Relaxed structures: I4/mmm TiAl3(001) on Fm-3m CaF2(111)

5 cells of TiAl3(001) on 6 of CaF2(111), with [100] along [10-1]; the film is strained by +4.5% and +0.6% in the plane and −0.9% along its normal. The learned potential PET-MAD placed the film on the substrate, for up to three pairs of terminations. DFT then relaxed up to 6 Å on each side of the interface, with the rest of the substrate held and the rest of the film rigid, and the same atoms of each slab alone.

The interface (45 Al, 36 Ca, 72 F and 15 Ti atoms), relaxed in r2SCAN+rVV10:
168
Lattice="3.8374 0 0 0 19.9395 0 0 0 43.2" pbc="T T F"
F 0.004 0.002 6.511
F 1.923 3.325 6.511
F 0.004 6.649 6.511
F 1.923 9.972 6.511
F 0.004 13.295 6.511
F 1.923 16.618 6.511
Ca 1.921 1.106 7.32
Ca 0.002 4.429 7.32
Ca 1.921 7.752 7.32
Ca 0.002 11.076 7.32
Ca 1.921 14.399 7.32
Ca 0.002 17.722 7.32
F 0.004 2.216 8.11
F 1.923 5.539 8.11
F 0.004 8.862 8.11
F 1.923 12.185 8.11
F 0.004 15.509 8.11
F 1.923 18.832 8.11
F 1.919 1.107 9.652
F 0 4.431 9.652
F 1.919 7.754 9.652
F 0 11.077 9.652
F 1.919 14.4 9.652
F 0 17.724 9.652
Ca 3.834 2.215 10.436
Ca 1.915 5.538 10.436
Ca 3.834 8.861 10.436
Ca 1.915 12.185 10.436
Ca 3.834 15.508 10.436
Ca 1.915 18.831 10.436
F 0 -0.002 11.225
F 1.919 3.322 11.225
F 0 6.645 11.225
F 1.919 9.968 11.225
F 0 13.291 11.225
F 1.919 16.615 11.225
F 0 2.216 12.796
F 1.919 5.539 12.796
F 0 8.862 12.796
F 1.919 12.185 12.796
F 0 15.508 12.796
F 1.919 18.832 12.796
Ca 0 0 13.579
Ca 1.919 3.323 13.579
Ca 0 6.646 13.579
Ca 1.919 9.97 13.579
Ca 0 13.293 13.579
Ca 1.919 16.616 13.579
F 1.919 1.108 14.363
F 0 4.431 14.363
F 1.919 7.754 14.363
F 0 11.077 14.363
F 1.919 14.401 14.363
F 0 17.724 14.363
F 0 0 15.929
F 1.919 3.323 15.929
F 0 6.646 15.929
F 1.919 9.97 15.929
F 0 13.293 15.929
F 1.919 16.616 15.929
Ca 1.919 1.108 16.713
Ca 0 4.431 16.713
Ca 1.919 7.754 16.713
Ca 0 11.077 16.713
Ca 1.919 14.401 16.713
Ca 0 17.724 16.713
F 0 2.216 17.496
F 1.919 5.539 17.496
F 0 8.862 17.496
F 1.919 12.185 17.496
F 0 15.508 17.496
F 1.919 18.832 17.496
F 1.98 14.391 19.023
F 0.025 17.789 19.037
F 1.893 1.131 19.104
F 3.816 4.453 19.12
F 1.887 7.711 19.085
F 3.834 11.033 19.052
Ca 0.078 15.526 19.741
Ca 1.964 12.145 19.808
Ca 3.809 2.239 19.9
Ca 1.896 5.553 19.93
Ca 3.775 8.849 19.889
Ca 1.902 18.845 19.856
F 0.088 13.285 20.513
F 2.026 16.655 20.506
F 1.827 9.9 20.639
F 3.785 0.004 20.721
F 1.879 3.343 20.731
F 3.819 6.679 20.774
F 0.182 15.584 21.946
F 2.158 12.054 22.087
F 3.756 2.216 22.274
F 1.917 5.581 22.345
F 3.658 9.02 22.341
F 1.813 18.698 22.287
Ca 0.134 13.422 22.781
Ca 2.178 16.509 22.859
Ca 3.569 0.028 23.066
Ca 1.948 3.264 23.149
Ca 1.767 10.051 23.082
Ca 3.753 6.629 23.175
F 2.061 14.374 23.306
F 1.596 0.967 23.813
F 0.229 4.438 23.952
F 1.474 7.997 24.02
F 0.579 11.73 24.124
F 0.374 16.738 24.14
Ti 0.968 0.546 26.113
Ti 0.797 4.425 26.108
Ti 0.949 8.26 26.111
Ti 0.84 12.236 26.101
Ti 0.788 16.414 26.09
Al 2.806 2.481 26.322
Al 2.748 14.323 26.286
Al 2.809 18.482 26.253
Al 2.793 6.34 26.382
Al 2.81 10.24 26.377
Al 2.77 16.381 28.242
Al 2.809 0.442 28.271
Al 0.883 2.414 28.302
Al 2.783 4.39 28.319
Al 0.869 6.367 28.333
Al 2.802 8.331 28.319
Al 0.885 10.335 28.308
Al 2.783 12.332 28.269
Al 0.839 14.35 28.265
Al 0.876 18.383 28.253
Al 0.877 0.404 30.381
Ti 2.792 2.396 30.398
Al 0.868 4.385 30.408
Ti 2.787 6.376 30.407
Al 0.875 8.368 30.409
Ti 2.796 10.363 30.39
Al 0.865 12.361 30.385
Ti 2.773 14.358 30.367
Al 0.86 16.357 30.369
Ti 2.792 18.351 30.373
Al 2.787 0.401 32.499
Al 0.871 2.393 32.481
Al 2.787 4.388 32.499
Al 0.871 6.381 32.481
Al 2.787 8.377 32.499
Al 0.871 10.369 32.481
Al 2.787 12.364 32.499
Al 0.871 14.357 32.481
Al 2.787 16.352 32.499
Al 0.871 18.344 32.481
Al 2.788 2.394 34.547
Al 2.788 6.382 34.547
Al 2.788 10.37 34.547
Al 2.788 14.357 34.547
Al 2.788 18.345 34.547
Ti 0.87 0.397 34.624
Ti 0.87 4.385 34.624
Ti 0.87 8.373 34.624
Ti 0.87 12.361 34.624
Ti 0.87 16.349 34.624
Al 2.787 0.402 36.621
Al 0.871 2.393 36.618
Al 2.787 4.39 36.621
Al 0.871 6.381 36.618
Al 2.787 8.378 36.621
Al 0.871 10.369 36.618
Al 2.787 12.366 36.621
Al 0.871 14.357 36.618
Al 2.787 16.354 36.621
Al 0.871 18.345 36.618

The strained slab of I4/mmm TiAl3(001) alone (45 Al and 15 Ti atoms), relaxed in r2SCAN+rVV10:
60
Lattice="3.8374 0 0 0 19.9395 0 0 0 24" pbc="T T F"
Ti 0.882 0.414 6.832
Al 2.801 2.408 6.757
Ti 0.882 4.402 6.832
Al 2.801 6.396 6.757
Ti 0.882 8.39 6.832
Al 2.801 10.384 6.756
Ti 0.882 12.378 6.832
Al 2.801 14.372 6.757
Ti 0.882 16.366 6.832
Al 2.801 18.36 6.756
Al 2.801 0.414 8.894
Al 0.882 2.409 8.885
Al 2.801 4.402 8.894
Al 0.882 6.396 8.885
Al 2.801 8.39 8.894
Al 0.882 10.384 8.885
Al 2.801 12.378 8.894
Al 0.882 14.372 8.885
Al 2.801 16.366 8.894
Al 0.882 18.36 8.885
Al 0.882 0.415 10.987
Ti 2.801 2.409 11.031
Al 0.882 4.402 10.987
Ti 2.801 6.396 11.031
Al 0.882 8.39 10.987
Ti 2.801 10.384 11.031
Al 0.882 12.378 10.987
Ti 2.801 14.372 11.031
Al 0.882 16.366 10.987
Ti 2.801 18.36 11.031
Al 2.8 0.416 13.134
Al 0.883 2.409 13.115
Al 2.8 4.404 13.134
Al 0.883 6.396 13.115
Al 2.8 8.392 13.134
Al 0.883 10.384 13.115
Al 2.8 12.38 13.134
Al 0.883 14.372 13.115
Al 2.8 16.368 13.134
Al 0.883 18.36 13.115
Al 2.8 2.409 15.182
Al 2.8 6.397 15.182
Al 2.8 10.385 15.182
Al 2.8 14.373 15.182
Al 2.8 18.361 15.182
Ti 0.883 0.413 15.259
Ti 0.883 4.401 15.259
Ti 0.883 8.389 15.259
Ti 0.883 12.377 15.259
Ti 0.883 16.365 15.259
Al 2.799 0.418 17.255
Al 0.883 2.409 17.252
Al 2.799 4.405 17.255
Al 0.883 6.397 17.252
Al 2.799 8.393 17.255
Al 0.883 10.385 17.252
Al 2.799 12.381 17.255
Al 0.883 14.373 17.252
Al 2.799 16.369 17.255
Al 0.883 18.36 17.252

The interface (45 Al, 36 Ca, 72 F and 15 Ti atoms), relaxed in r2SCAN+rVV10:
168
Lattice="3.8374 0 0 0 19.9395 0 0 0 43.2" pbc="T T F"
F 0.004 0.002 6.528
F 1.923 3.325 6.528
F 0.004 6.649 6.528
F 1.923 9.972 6.528
F 0.004 13.295 6.528
F 1.923 16.618 6.528
Ca 1.921 1.106 7.337
Ca 0.002 4.429 7.337
Ca 1.921 7.752 7.337
Ca 0.002 11.076 7.337
Ca 1.921 14.399 7.337
Ca 0.002 17.722 7.337
F 0.004 2.216 8.127
F 1.923 5.539 8.127
F 0.004 8.862 8.127
F 1.923 12.185 8.127
F 0.004 15.509 8.127
F 1.923 18.832 8.127
F 1.919 1.107 9.67
F 0 4.431 9.67
F 1.919 7.754 9.67
F 0 11.077 9.67
F 1.919 14.4 9.67
F 0 17.724 9.67
Ca 3.834 2.215 10.454
Ca 1.915 5.538 10.454
Ca 3.834 8.861 10.454
Ca 1.915 12.185 10.454
Ca 3.834 15.508 10.454
Ca 1.915 18.831 10.454
F 0 -0.002 11.242
F 1.919 3.322 11.242
F 0 6.645 11.242
F 1.919 9.968 11.242
F 0 13.291 11.242
F 1.919 16.615 11.242
F 0 2.216 12.813
F 1.919 5.539 12.813
F 0 8.862 12.813
F 1.919 12.185 12.813
F 0 15.508 12.813
F 1.919 18.832 12.813
Ca 0 0 13.597
Ca 1.919 3.323 13.597
Ca 0 6.646 13.597
Ca 1.919 9.97 13.597
Ca 0 13.293 13.597
Ca 1.919 16.616 13.597
F 1.919 1.108 14.38
F 0 4.431 14.38
F 1.919 7.754 14.38
F 0 11.077 14.38
F 1.919 14.401 14.38
F 0 17.724 14.38
F 0 0 15.947
F 1.919 3.323 15.947
F 0 6.646 15.947
F 1.919 9.97 15.947
F 0 13.293 15.947
F 1.919 16.616 15.947
Ca 1.919 1.108 16.73
Ca 0 4.431 16.73
Ca 1.919 7.754 16.73
Ca 0 11.077 16.73
Ca 1.919 14.401 16.73
Ca 0 17.724 16.73
F 0 2.216 17.513
F 1.919 5.539 17.513
F 0 8.862 17.513
F 1.919 12.185 17.513
F 0 15.508 17.513
F 1.919 18.832 17.513
F 1.92 7.769 19.042
F 0.001 17.728 19.049
F 1.92 1.125 19.105
F 0.001 4.396 19.087
F 0.001 11.105 19.103
F 1.919 14.365 19.092
Ca 0.001 8.833 19.809
Ca 1.92 18.806 19.828
Ca 0.001 2.222 19.887
Ca 1.919 5.555 19.881
Ca 1.92 12.19 19.888
Ca 0.001 15.527 19.875
F 0.001 6.66 20.543
F 1.921 9.941 20.617
F 1.92 16.616 20.567
F 0.002 19.894 20.628
F 1.92 3.338 20.728
F 0.001 13.307 20.738
F 1.92 5.922 22.181
F 0.003 8.811 22.155
F 0.001 15.856 22.194
F 1.922 18.753 22.195
F 0.002 2.027 22.264
F 1.921 11.987 22.315
Ca 1.923 9.865 22.909
Ca 0.004 19.876 22.942
Ca 1.919 3.34 23.023
F 0.001 4.437 23.012
Ca 0.001 6.653 23.021
Ca 0.002 13.351 23.035
Ca 1.92 16.61 23.028
F 1.92 14.406 23.12
F 1.923 0.639 24.059
F 1.925 7.943 24.079
F 0.006 17.939 24.147
F 0.005 10.41 24.187
Al 1.926 0.397 26.013
Al 1.926 8.041 26.036
Al 0.007 10.262 26.047
Al 0.007 18.143 26.042
Al 0.007 2.308 26.223
Al 1.926 12.355 26.218
Al 0.007 14.221 26.225
Al 1.926 4.237 26.268
Al 0.008 6.169 26.28
Al 1.926 16.077 26.289
Ti 1.926 10.186 27.964
Ti 1.926 18.224 27.996
Al 0.008 0.266 28.145
Ti 1.926 2.232 28.187
Ti 1.926 6.211 28.211
Al 0.008 8.193 28.168
Al 0.007 12.207 28.24
Ti 1.926 14.2 28.243
Al 0.008 4.218 28.299
Al 0.008 16.203 28.274
Al 1.927 0.238 30.245
Al 0.008 10.202 30.225
Al 0.008 18.201 30.235
Al 0.008 2.222 30.285
Al 1.927 4.221 30.315
Al 0.008 6.224 30.292
Al 1.927 8.219 30.25
Al 1.927 12.194 30.282
Al 0.008 14.196 30.298
Al 1.927 16.201 30.295
Ti 0.008 0.239 32.362
Al 1.927 2.233 32.425
Ti 0.008 4.227 32.362
Al 1.927 6.221 32.425
Ti 0.008 8.214 32.362
Al 1.927 10.209 32.425
Ti 0.008 12.202 32.362
Al 1.927 14.197 32.425
Ti 0.008 16.19 32.362
Al 1.927 18.185 32.425
Al 1.926 0.238 34.543
Al 1.926 4.226 34.543
Al 1.926 8.214 34.543
Al 1.926 12.202 34.543
Al 1.926 16.19 34.543
Al 0.007 2.233 34.556
Al 0.007 6.221 34.556
Al 0.007 10.209 34.556
Al 0.007 14.197 34.556
Al 0.007 18.185 34.556
Ti 1.926 2.227 36.575
Ti 1.926 6.215 36.575
Ti 1.926 10.203 36.575
Ti 1.926 14.191 36.575
Ti 1.926 18.179 36.575
Al 0.008 0.233 36.673
Al 0.008 4.221 36.673
Al 0.008 8.209 36.673
Al 0.008 12.197 36.673
Al 0.008 16.185 36.673

The strained slab of I4/mmm TiAl3(001) alone (45 Al and 15 Ti atoms), relaxed in r2SCAN+rVV10:
60
Lattice="3.8374 0 0 0 19.9395 0 0 0 24" pbc="T T F"
Al 1.937 0.228 6.754
Al 0.018 2.222 6.757
Al 1.937 4.216 6.755
Al 0.018 6.21 6.758
Al 1.937 8.204 6.754
Al 0.018 10.197 6.758
Al 1.937 12.191 6.754
Al 0.018 14.185 6.758
Al 1.937 16.179 6.754
Al 0.018 18.173 6.757
Ti 1.936 2.222 8.718
Ti 1.936 6.21 8.718
Ti 1.936 10.198 8.718
Ti 1.936 14.186 8.717
Ti 1.936 18.174 8.717
Al 0.018 0.228 8.835
Al 0.018 4.216 8.836
Al 0.018 8.204 8.836
Al 0.018 12.192 8.836
Al 0.018 16.18 8.835
Al 1.936 0.228 10.864
Al 0.017 2.223 10.855
Al 1.936 4.217 10.865
Al 0.017 6.211 10.855
Al 1.936 8.204 10.865
Al 0.017 10.199 10.855
Al 1.936 12.192 10.865
Al 0.017 14.187 10.855
Al 1.936 16.18 10.865
Al 0.017 18.175 10.855
Ti 0.017 0.23 12.944
Ti 0.017 4.218 12.944
Ti 0.017 8.206 12.944
Ti 0.017 12.194 12.944
Ti 0.017 16.181 12.944
Al 1.936 2.224 13.007
Al 1.936 6.212 13.007
Al 1.936 10.2 13.007
Al 1.936 14.188 13.007
Al 1.936 18.176 13.007
Al 1.935 0.229 15.125
Al 0.016 2.225 15.138
Al 1.935 4.217 15.125
Al 0.016 6.213 15.138
Al 1.935 8.205 15.125
Al 0.016 10.2 15.138
Al 1.935 12.193 15.125
Al 0.016 14.188 15.138
Al 1.935 16.181 15.125
Al 0.016 18.176 15.138
Ti 1.935 2.218 17.157
Ti 1.935 6.206 17.157
Ti 1.935 10.194 17.157
Ti 1.935 14.182 17.157
Ti 1.935 18.17 17.157
Al 0.017 0.224 17.256
Al 0.017 4.212 17.256
Al 0.017 8.2 17.256
Al 0.017 12.188 17.256
Al 0.017 16.176 17.256
